Relaxed point defects in Zr5Si4 (P41212)

Each is one defect in a periodic cell, named by the atoms that it adds and removes. Nearby atoms may have rearranged, and its site needn't be the most stable one. Unless it was free, the lattice is the bulk crystal's, which may come from another functional.

Os in place of one Zr atom (OsSi32Zr39), relaxed in r2SCAN:
72
Lattice="7.1405 7.1405 0 -7.1405 7.1405 0 0 0 13.0627" pbc="T T T"
Os 1.293 1.293 0
Zr 1.251 8.391 0
Zr 3.594 6.049 0.435
Zr -3.584 6.077 0.467
Si 1.413 3.862 0.79
Si 1.432 11.088 0.806
Si 5.698 8.203 0.939
Si -1.487 8.177 0.965
Zr 0.003 6.082 1.593
Zr -3.584 9.678 1.649
Zr 0.024 13.275 1.578
Zr 3.568 9.681 1.654
Si -2.117 4.633 2.33
Si -2.098 11.775 2.312
Si -5.044 7.567 2.375
Si 2.149 7.504 2.451
Zr 0 2.504 2.796
Zr -0.008 9.657 2.787
Zr -4.831 4.849 3.242
Zr 2.313 4.811 3.244
Zr 4.65 7.149 3.729
Zr -2.528 7.16 3.697
Si -0.374 4.996 4.07
Si -0.372 12.145 4.063
Si 2.516 9.246 4.202
Si -4.628 9.25 4.181
Zr -2.537 3.58 4.878
Zr -6.11 7.144 4.884
Zr 1.036 7.128 4.917
Zr -2.533 10.721 4.865
Si -1.045 1.471 5.608
Si -1.059 8.6 5.588
Si -3.948 5.719 5.714
Si 3.198 5.709 5.719
Zr 1.064 3.564 6.057
Zr 1.063 10.712 6.058
Zr -1.257 5.884 6.531
Zr 5.888 5.888 6.531
Zr -3.576 8.205 7.006
Zr 3.572 8.203 7.004
Si -1.422 3.192 7.349
Si -1.431 10.338 7.344
Si -5.669 6.095 7.455
Si 1.46 6.082 7.475
Zr -0.013 8.176 8.146
Zr 0.003 1.03 8.178
Zr -3.561 4.603 8.185
Zr 3.58 4.607 8.198
Si 2.11 2.512 8.882
Si 2.106 9.656 8.861
Si -2.144 6.767 8.992
Si 5.005 6.768 9
Zr 0.009 11.79 9.334
Zr 0.02 4.612 9.366
Zr -2.291 2.309 9.821
Zr -2.329 9.454 9.819
Zr -4.636 7.141 10.267
Zr 2.517 7.132 10.276
Si 0.364 9.289 10.611
Si 0.427 2.097 10.688
Si -2.508 5.024 10.732
Si 4.634 5.043 10.75
Zr 2.537 3.556 11.414
Zr 2.54 10.709 11.408
Zr -1.058 7.144 11.469
Zr 6.135 7.164 11.484
Si 1.036 5.654 12.098
Si 1.062 12.838 12.123
Si -3.279 8.554 12.273
Si 3.948 8.573 12.257
Zr -1.064 3.557 12.596
Zr -1.091 10.734 12.628

Os in place of one Si atom (OsSi31Zr40), relaxed in r2SCAN:
72
Lattice="7.1405 7.1405 0 -7.1405 7.1405 0 0 0 13.0627" pbc="T T T"
Zr -5.882 8.376 0.01
Zr -3.583 6.082 0.486
Zr 3.565 6.089 0.466
Si 1.423 3.937 0.84
Si 1.432 11.086 0.814
Si -1.454 8.196 0.963
Si 5.663 8.167 0.965
Zr 0.034 6.083 1.564
Zr 0.012 13.239 1.619
Zr -3.578 9.658 1.658
Zr 3.571 9.681 1.668
Si -2.091 4.629 2.321
Si -2.1 11.754 2.321
Si -5 7.512 2.468
Si 2.143 7.52 2.468
Zr 0.008 2.5 2.796
Zr 0.002 9.652 2.812
Zr -4.819 4.828 3.271
Zr 2.326 4.83 3.273
Zr 4.638 7.146 3.732
Zr -2.507 7.158 3.732
Si -0.356 5.005 4.072
Si -0.368 12.144 4.077
Si -4.614 9.244 4.214
Si 2.524 9.252 4.223
Zr -2.523 3.585 4.873
Zr -6.099 7.137 4.928
Zr 1.039 7.141 4.923
Zr -2.529 10.728 4.881
Si -1.051 1.467 5.583
Si -1.048 8.62 5.585
Si -3.934 5.717 5.726
Si 3.208 5.723 5.722
Zr 1.073 3.562 6.064
Zr 1.068 10.719 6.071
Zr -1.254 5.9 6.529
Zr -1.248 13.031 6.535
Zr -3.572 8.213 6.994
Zr 3.564 8.212 6.993
Si -1.428 3.204 7.337
Si -1.426 10.343 7.343
Si -5.665 6.098 7.477
Si 1.471 6.095 7.455
Zr -0.003 1.043 8.136
Zr -0.001 8.187 8.138
Zr -3.557 4.619 8.189
Zr 3.586 4.618 8.179
Si 2.1 9.674 8.849
Si 2.111 2.526 8.852
Si -2.147 6.784 8.991
Si 5.001 6.772 8.993
Zr 0.007 4.655 9.337
Zr 0.018 11.789 9.33
Zr -2.306 2.324 9.802
Zr -2.313 9.46 9.804
Zr -4.646 7.136 10.267
Zr 2.506 7.138 10.328
Si 0.374 2.12 10.595
Si 0.372 9.328 10.601
Si -2.535 5.047 10.735
Si 4.663 5.027 10.729
Zr 2.536 3.577 11.431
Zr 2.536 10.711 11.411
Zr -0.968 7.119 11.469
Zr 6.105 7.149 11.457
Os 0.959 5.529 11.937
Si 1.05 12.817 12.126
Si -3.188 8.56 12.259
Si 3.961 8.592 12.267
Zr -1.078 3.557 12.607
Zr -1.077 10.719 12.617
Zr 1.265 8.421 13.058
